Relaxed surfaces of La3Si2Ti4N11 (P4bm)

Miller indices refer to the conventional cell with roughly a = 10.6 Å, c = 5.1 Å. A slab's termination, or an adsorbate's site, needn't be the most stable one. Unless it was free, the lattice is the bulk crystal's, which may come from another functional.

A (111) slab (18 La, 66 N, 12 Si and 24 Ti atoms), relaxed in r2SCAN with the first 44 atoms held:
120
Lattice="11.7083 0 0 2.3072 11.4787 0 0 0 28.41" pbc="T T F"
La 2.413 1.976 11.982
La 9.421 7.716 11.982
N 6.752 8.48 12.077
N 4.944 10.688 12.077
La 7.627 11.041 12.624
N 8.955 0.009 13.002
N 6.474 3.039 13.002
Ti 10.742 0.697 13.117
Ti 7.5 4.654 13.117
N 1.316 4.028 13.5
Si 1.199 5.776 13.469
N 11.217 6.236 13.5
Ti 6.041 7.733 13.692
Ti 4.071 10.138 13.692
N 6.193 5.867 13.769
N 2.271 10.655 13.769
N 4.209 1.843 14.098
N 4.255 8.279 14.125
N 9.644 9.502 14.098
La 4.107 4.601 14.203
La 12.327 8.859 14.203
Si 5.899 2.175 14.418
Si 10.302 11.094 14.418
N 10.893 1.892 14.552
N 8.702 4.567 14.552
N 6.821 0.792 14.651
N 2.121 6.531 14.651
Ti 12.201 3.189 15.014
Ti 10.231 5.594 15.014
N 6.972 8.269 15.258
N 4.781 10.945 15.258
Si 3.294 7.493 15.367
Ti 3.223 1.151 15.59
Ti 8.772 8.673 15.59
N 6.017 3.324 15.735
N 11.452 10.983 15.735
La 8.808 2.419 15.783
N 1.694 2.182 16.041
N 9.481 6.97 16.041
N 11.175 4.358 16.135
La 0.106 0.087 16.239
La 7.114 5.826 16.239
N 4.444 6.591 16.333
N 2.637 8.798 16.333
N 5.874 0.014 8.382
Ti 1.43 2.386 8.743
Ti 9.629 6.672 8.743
N 11.552 1.585 8.814
N 8.535 5.272 8.813
N 2.43 0.947 9.297
N 8.412 7.934 9.295
Ti 4.313 0.513 9.378
Ti 8.361 9.865 9.379
La 7.485 1.336 9.489
N 3.902 6.029 9.46
N 1.979 8.377 9.462
Si 3.438 7.611 9.632
La 6.469 6.488 9.941
La 2.938 10.803 9.94
N 9.629 0.132 10.072
N 1.565 3.65 10.128
N 6.729 3.675 10.071
N 10.894 6.559 10.131
N 4.668 8.618 10.052
N 6.71 10.29 10.11
Si 10.506 1.622 10.181
Si 8.362 4.241 10.181
N 9.462 2.954 10.281
Ti 2.812 5.011 10.668
Ti 12.475 7.51 10.671
N 5.034 1.379 10.889
N 9.353 10.395 10.891
Si 5.654 9.425 11.132
Ti 5.51 3.12 11.371
Ti 11.154 10.525 11.371
La 11.218 4.393 11.499
N 11.589 1.468 11.554
N 8.425 5.333 11.554
N 3.914 4.062 11.811
N 1.665 6.158 11.763
N 11.766 8.776 11.819
La 5.377 9.181 16.942
N 4.221 1.014 17.197
N 8.893 9.675 17.196
Ti 5.151 2.739 17.347
Ti 10.719 10.276 17.356
Si 10.581 3.945 17.756
N 3.807 3.951 17.786
N 8.896 4.372 17.766
N 10.805 2.226 17.867
Ti 3.729 5.824 17.914
Ti 1.79 8.304 17.976
N 11.679 8.766 18.026
N 1.903 6.458 18.324
La 9.939 6.972 18.412
N 7.491 7.602 18.419
La 1.81 2.508 18.52
N 4.248 11.428 18.455
N 8.734 0.041 18.718
Si 3.691 0.273 18.736
Si 8.094 9.254 18.747
N 6.375 2.876 18.76
N 11.38 4.881 18.949
N 6.733 10.241 18.944
Si 1.232 5.295 19.335
N 4.852 6.263 19.335
Ti 9.931 1.38 19.378
Ti 7.918 3.785 19.373
N 2.381 9.194 19.541
La 6.615 0.739 19.823
N 4.012 1.522 19.863
Ti 6.525 6.775 19.851
N 9.388 9.311 19.88
Ti 3.212 10.763 19.909
N 2.222 4.327 20.204
N 8.553 2.263 20.296
La 4.553 3.893 20.332
La 11.737 9.778 20.289
N 11.144 0.264 20.368
N 7.233 5.226 20.413

A (100) slab (6 La, 22 N, 4 Si and 8 Ti atoms), relaxed in r2SCAN with the first 18 atoms held:
40
Lattice="5.1974 0 0 0 10.4915 0 0 0 25.8684" pbc="T T F"
Ti 2.85 7.584 11.021
N 0.939 7.737 11.048
N 3.524 3.411 11.277
Si 0.331 9.322 11.481
N 3.798 9.107 11.696
N 3.524 6.211 12.146
La 0.068 1.946 12.258
Ti 2.85 4.536 12.649
N 0.939 4.509 12.803
N 0.939 9.755 13.066
Ti 2.85 9.782 13.219
La 0.068 7.192 13.611
N 3.524 0.965 13.722
N 3.798 3.861 14.173
Si 0.331 4.076 14.388
N 3.524 8.657 14.592
Ti 2.85 2.338 14.848
N 0.939 2.491 14.82
Ti 2.706 6.046 8.029
N 0.915 6.298 8.058
La 0.315 8.385 8.649
N 3.696 1.372 8.786
N 3.204 4.482 8.751
N 3.397 7.407 9.178
Si 0.013 1.297 9.406
Ti 2.787 2.834 9.582
N 0.882 2.672 9.822
La 5.152 5.088 10.186
N 0.581 10.439 10.224
N 0.581 5.193 15.644
La 5.152 10.333 15.683
N 0.882 7.918 16.046
Ti 2.787 8.08 16.286
Si 0.013 6.542 16.462
N 3.397 2.161 16.691
N 3.696 6.618 17.082
N 3.204 9.727 17.117
La 0.315 3.14 17.22
Ti 2.706 0.8 17.84
N 0.915 1.052 17.81

A (111) slab (18 La, 66 N, 12 Si and 24 Ti atoms), relaxed in r2SCAN with the first 45 atoms held:
120
Lattice="11.7083 0 0 2.3072 11.4787 0 0 0 28.3158" pbc="T T F"
N 1.774 6.247 11.878
La 2.413 1.976 11.982
La 9.421 7.716 11.982
N 6.752 8.48 12.077
N 4.944 10.688 12.077
La 7.627 11.041 12.624
N 8.955 0.009 13.002
N 6.474 3.039 13.002
Ti 10.742 0.697 13.117
Ti 7.5 4.654 13.117
N 1.316 4.028 13.5
Si 1.199 5.776 13.469
N 11.217 6.236 13.5
Ti 6.041 7.733 13.692
Ti 4.071 10.138 13.692
N 6.193 5.867 13.769
N 2.271 10.655 13.769
N 4.209 1.843 14.098
N 4.255 8.279 14.125
N 9.644 9.502 14.098
La 4.107 4.601 14.203
La 12.327 8.859 14.203
Si 5.899 2.175 14.418
Si 10.302 11.094 14.418
N 10.893 1.892 14.552
N 8.702 4.567 14.552
N 6.821 0.792 14.651
N 2.121 6.531 14.651
Ti 12.201 3.189 15.014
Ti 10.231 5.594 15.014
N 6.972 8.269 15.258
N 4.781 10.945 15.258
Si 3.294 7.493 15.367
Ti 3.223 1.151 15.59
Ti 8.772 8.673 15.59
N 6.017 3.324 15.735
N 11.452 10.983 15.735
La 8.808 2.419 15.783
N 1.694 2.182 16.041
N 9.481 6.97 16.041
N 11.175 4.358 16.135
La 0.106 0.087 16.239
La 7.114 5.826 16.239
N 4.444 6.591 16.333
N 2.637 8.798 16.333
N 5.597 0.729 8.112
N 8.825 11.083 8.112
La 7.686 1.5 8.786
N 11.507 1.66 8.824
Ti 1.405 2.432 8.785
N 8.596 5.214 8.824
Ti 9.669 6.638 8.785
Ti 4.268 0.602 9.434
N 2.37 0.992 9.367
N 8.447 7.868 9.367
Ti 8.439 9.805 9.434
N 3.913 6.045 9.499
N 1.997 8.385 9.499
Si 3.465 7.633 9.646
La 6.482 6.467 9.934
La 2.917 10.82 9.934
N 9.563 0.138 9.984
N 6.721 3.609 9.984
N 4.703 8.646 10.018
N 6.756 10.328 10.067
Si 10.453 1.599 10.196
N 1.573 3.704 10.181
Si 8.328 4.194 10.196
N 10.949 6.552 10.181
N 9.466 2.958 10.349
Ti 2.849 5.05 10.735
Ti 12.52 7.537 10.735
N 4.774 1.392 11.09
Si 5.693 9.457 11.092
N 9.313 10.145 11.09
Ti 5.535 3.065 11.334
Ti 11.103 10.562 11.334
La 11.223 4.397 11.438
N 11.562 1.399 11.547
N 8.35 5.32 11.547
N 3.981 4.093 11.839
N 11.805 8.835 11.839
La 5.388 9.207 16.89
N 4.202 1.092 17.231
N 8.906 9.644 17.231
Ti 5.165 2.769 17.344
Ti 10.74 10.257 17.344
Si 10.638 3.918 17.759
N 10.826 2.195 17.866
N 8.986 4.442 17.866
Ti 3.761 5.882 17.948
Ti 1.807 8.267 17.948
N 3.847 3.995 18.022
N 11.683 8.724 18.022
N 1.956 6.397 18.336
La 1.798 2.616 18.374
La 9.927 6.987 18.374
N 1.932 0.112 18.518
N 7.498 7.611 18.518
N 8.782 0.01 18.719
N 6.441 2.868 18.719
Si 3.689 0.353 18.781
Si 8.081 9.286 18.781
N 6.731 10.307 18.937
N 11.573 4.683 18.982
Ti 9.962 1.344 19.391
Ti 7.981 3.763 19.391
N 4.822 6.31 19.451
N 2.436 9.223 19.451
Si 12.767 5.662 19.614
La 6.66 0.66 19.812
N 4.061 1.592 19.92
Ti 6.519 6.764 19.912
N 9.369 9.407 19.92
Ti 3.216 10.797 19.912
N 8.584 2.235 20.305
La 4.833 3.889 20.286
La 11.773 9.711 20.286
N 11.122 0.221 20.434
N 7.108 5.121 20.434

A (001) slab (12 La, 44 N, 8 Si and 16 Ti atoms), relaxed in r2SCAN with the first 32 atoms held:
80
Lattice="10.4915 0 0 0 10.4915 0 0 0 26.0348" pbc="T T F"
N 1.835 0.965 11.275
N 9.526 1.835 11.275
N 4.28 3.411 11.275
N 7.081 4.28 11.275
N 3.411 6.211 11.275
N 6.211 7.081 11.275
N 0.965 8.657 11.275
N 8.657 9.526 11.275
N 6.63 1.384 11.55
N 1.384 3.861 11.55
N 9.107 6.63 11.55
N 3.861 9.107 11.55
La 0 0 12.904
La 5.246 5.246 12.904
La 3.3 1.946 13.017
La 8.545 3.3 13.017
La 1.946 7.192 13.017
La 7.192 8.545 13.017
Si 6.415 1.169 13.28
Si 1.169 4.076 13.28
Si 9.322 6.415 13.28
Si 4.076 9.322 13.28
N 5.246 0 13.564
N 0 5.246 13.564
N 8 0.737 13.888
N 0.737 2.491 13.888
N 5.983 2.754 13.888
N 2.754 4.509 13.888
N 7.737 5.983 13.888
N 4.509 7.737 13.888
N 9.755 8 13.888
N 2.491 9.755 13.888
N 10.372 5.19 7.627
N 5.366 10.435 7.627
Si 6.293 1.094 8.342
La 8.546 3.372 8.273
Si 1.054 4.211 8.325
Si 9.445 6.34 8.342
La 7.191 8.617 8.273
Si 4.192 9.457 8.325
N 7.832 0.504 8.714
N 6.158 2.694 8.714
N 2.58 4.551 8.746
N 7.905 5.75 8.714
N 9.579 7.94 8.714
N 2.666 9.796 8.746
N 0.275 2.781 8.752
N 4.971 8.027 8.752
Ti 2.909 4.55 10.547
Ti 2.336 9.796 10.547
Ti 8.165 0.696 10.608
Ti 0.716 2.332 10.568
Ti 5.917 2.928 10.594
Ti 7.572 5.942 10.608
Ti 4.53 7.578 10.568
Ti 9.82 8.174 10.594
Ti 8.083 0.737 15.816
Ti 0.742 2.382 15.806
Ti 6.088 2.973 15.78
Ti 3.01 4.418 15.769
Ti 7.654 5.983 15.816
Ti 4.504 7.628 15.806
Ti 9.649 8.219 15.78
Ti 2.236 9.664 15.769
N 1.855 0.894 16.527
N 9.596 1.733 16.487
N 3.391 6.14 16.527
N 6.141 6.978 16.487
N 6.434 1.326 16.607
N 4.402 3.317 16.588
N 1.364 4.034 16.581
N 7.042 4.397 16.598
N 9.304 6.572 16.607
N 0.844 8.562 16.588
N 3.881 9.28 16.581
N 8.695 9.643 16.598
La 4.34 0.908 17.37
La 0.905 6.154 17.37
La 10.389 0.053 17.804
La 5.348 5.299 17.804

A (110) slab (12 La, 44 N, 8 Si and 16 Ti atoms), relaxed in r2SCAN with the first 36 atoms held:
80
Lattice="5.1974 0 0 0 14.8372 0 0 0 30.2824" pbc="T T F"
N 3.798 1.752 12.486
Si 0.331 2.055 12.486
N 0.615 3.709 12.486
Si 0.331 5.363 12.486
N 3.798 5.667 12.486
La 0.068 8.376 12.486
N 0.615 11.128 12.486
La 0.068 13.88 12.486
N 0.939 1.241 13.913
N 0.939 6.178 13.913
Ti 2.85 1.152 14.041
Ti 2.85 6.267 14.041
Si 0.331 11.128 14.14
N 3.524 8.033 14.215
N 3.524 14.222 14.215
N 3.798 11.128 14.444
Ti 2.85 9.573 15.044
N 0.939 9.701 14.955
N 0.939 12.554 14.955
Ti 2.85 12.682 15.044
La 0.068 3.709 15.239
N 3.524 1.98 15.581
N 3.524 5.438 15.581
La 5.153 0 16.196
La 5.153 7.419 16.196
N 3.524 9.399 16.81
N 3.524 12.857 16.81
La 0.068 11.128 17.152
Ti 2.85 2.155 17.347
Ti 2.85 5.264 17.347
N 0.939 2.283 17.436
N 0.939 5.136 17.436
N 3.798 3.709 17.947
N 3.524 0.615 18.176
N 3.524 6.804 18.176
Si 0.331 3.709 18.251
La 4.891 11.128 7.994
N 3.557 9.246 8.191
N 3.557 13.01 8.191
La 5.03 7.463 8.958
La 5.03 14.793 8.958
N 3.646 1.882 9.378
N 3.646 5.537 9.378
La 4.995 3.709 9.937
Ti 2.808 9.533 9.873
Ti 2.808 12.723 9.873
N 0.883 9.68 10.02
N 0.883 12.575 10.02
N 3.795 11.128 10.375
N 3.526 8.034 10.774
Si 0.313 11.128 10.831
N 3.526 14.222 10.774
Ti 2.852 1.17 10.893
Ti 2.852 6.248 10.893
N 0.923 1.236 11.055
N 0.923 6.183 11.055
N 0.968 8.608 18.386
Ti 2.888 8.571 18.36
N 0.968 13.648 18.386
Ti 2.888 13.684 18.36
N 0.749 11.128 19.562
Si 0.472 9.504 19.811
Si 0.472 12.751 19.811
La 0.25 0.941 19.91
N 0.47 3.709 19.921
La 0.25 6.478 19.91
N 3.938 9.177 19.951
N 3.938 13.079 19.951
N 1.269 8.665 21.108
N 1.269 13.59 21.108
Ti 3.032 8.558 21.442
Ti 3.032 13.698 21.442
N 3.57 0.629 21.574
Si 0.378 3.709 21.603
N 3.57 6.789 21.574
N 1.128 2.243 22.119
N 1.128 5.175 22.119
N 3.9 3.709 22.197
Ti 2.879 2.093 22.409
Ti 2.879 5.326 22.409

A (110) slab (24 La, 88 N, 16 Si and 32 Ti atoms), relaxed in r2SCAN:
160
Lattice="5.1974 0 0 0 29.6743 0 0 0 30.4772" pbc="T T F"
N 4.023 8.454 7.529
N 3.591 13.025 7.731
N 0.534 3.591 7.874
La 0.116 6.226 7.992
La 0.57 1.235 8.068
Si 0.129 9.351 8.054
N 0.403 10.948 8.131
Si 5.106 12.566 8.118
N 3.411 0.759 8.973
N 1.104 8.283 8.95
Ti 2.998 8.36 9.145
Ti 2.721 13.636 9.243
N 0.809 13.355 9.309
Ti 2.845 28.642 9.302
N 1.051 28.686 9.257
Ti 2.654 23.589 9.385
Si 0.377 3.686 9.541
N 3.614 6.608 9.536
N 3.684 18.632 9.509
N 0.891 23.901 9.518
N 3.258 15.394 9.756
Si 0.133 18.604 9.786
N 3.178 21.897 9.865
N 3.865 3.653 9.959
Ti 2.952 2.053 10.326
N 1.031 2.231 10.319
Ti 2.784 17.025 10.345
N 0.967 5.111 10.351
N 0.85 17.22 10.388
N 0.848 20 10.392
Ti 2.77 20.158 10.379
Ti 2.881 5.184 10.476
La 0.253 25.895 10.577
N 3.593 9.248 10.731
La 0.08 11.234 10.715
N 3.4 24.647 10.739
N 3.426 12.784 10.861
N 3.489 27.992 10.912
La 5.078 14.906 11.28
La 5.156 22.273 11.319
La 0.013 7.399 11.557
La 0.122 29.586 11.6
N 3.639 1.764 12.062
N 3.504 16.952 12.124
N 3.461 20.186 12.14
N 3.577 5.384 12.205
La 0.073 3.663 12.527
Ti 2.897 9.533 12.534
Ti 2.872 12.697 12.65
Ti 2.873 24.492 12.566
N 0.997 9.65 12.731
La 0.131 18.554 12.666
N 0.97 24.652 12.715
Ti 2.89 27.577 12.695
N 0.977 12.518 12.874
N 0.975 27.487 12.86
N 3.846 11.065 13.147
N 3.824 26.017 13.249
N 3.558 22.923 13.341
N 3.571 8.017 13.439
N 3.56 14.253 13.456
Si 0.357 11.066 13.59
Ti 2.893 16.027 13.64
Ti 2.867 21.163 13.624
Si 0.345 26.012 13.588
N 3.578 29.031 13.622
Ti 2.951 1.12 13.696
Ti 2.886 6.276 13.696
N 1.037 1.252 13.81
N 0.979 6.173 13.807
N 0.985 16.171 13.805
N 0.961 21.074 13.807
N 3.882 1.808 15.239
Si 0.426 2.057 15.239
N 0.68 3.717 15.239
Si 0.378 5.371 15.239
N 3.845 5.679 15.239
La 0.087 8.386 15.239
N 0.545 10.896 15.239
La 0.073 13.962 15.239
N 3.842 16.582 15.239
Si 0.366 16.924 15.239
N 0.577 18.616 15.239
Si 0.35 20.294 15.239
N 3.828 20.688 15.239
La 5.178 23.22 15.239
N 0.609 25.976 15.239
La 0.231 28.688 15.239
N 1.037 1.252 16.667
N 0.979 6.173 16.67
N 0.985 16.171 16.672
N 0.961 21.074 16.67
Ti 2.951 1.12 16.781
Ti 2.886 6.276 16.782
Ti 2.893 16.027 16.837
Si 0.357 11.066 16.887
Ti 2.867 21.163 16.853
Si 0.345 26.012 16.889
N 3.578 29.031 16.855
N 3.571 8.017 17.038
N 3.56 14.253 17.021
N 3.558 22.923 17.137
N 3.824 26.017 17.228
N 3.846 11.065 17.33
N 0.977 12.518 17.603
N 0.975 27.487 17.617
N 0.997 9.65 17.746
Ti 2.872 12.697 17.827
La 0.131 18.554 17.812
N 0.97 24.652 17.762
Ti 2.89 27.577 17.782
Ti 2.897 9.533 17.943
Ti 2.873 24.492 17.911
La 0.073 3.663 17.95
N 3.577 5.384 18.273
N 3.461 20.186 18.337
N 3.639 1.764 18.415
N 3.504 16.952 18.353
La 0.013 7.399 18.92
La 0.122 29.586 18.878
La 5.078 14.906 19.197
La 5.156 22.273 19.158
N 3.426 12.784 19.616
N 3.489 27.992 19.565
N 3.593 9.248 19.746
N 3.4 24.647 19.738
La 0.08 11.234 19.762
La 0.253 25.895 19.9
Ti 2.881 5.184 20.001
N 0.967 5.111 20.126
Ti 2.784 17.025 20.132
N 0.85 17.22 20.09
N 0.848 20 20.085
Ti 2.77 20.158 20.098
Ti 2.952 2.053 20.151
N 1.031 2.231 20.158
N 3.865 3.653 20.518
N 3.178 21.897 20.613
N 3.258 15.394 20.721
Si 0.133 18.604 20.692
Si 0.377 3.686 20.937
N 3.614 6.608 20.942
N 3.684 18.632 20.968
N 0.891 23.901 20.959
Ti 2.654 23.589 21.092
N 0.809 13.355 21.168
Ti 2.721 13.636 21.234
Ti 2.845 28.642 21.175
N 1.051 28.686 21.22
Ti 2.998 8.36 21.332
N 3.411 0.759 21.505
N 1.104 8.283 21.527
N 0.403 10.948 22.346
La 0.57 1.235 22.41
Si 0.129 9.351 22.423
Si 5.106 12.566 22.359
La 0.116 6.226 22.485
N 0.534 3.591 22.603
N 3.591 13.025 22.746
N 4.023 8.454 22.948
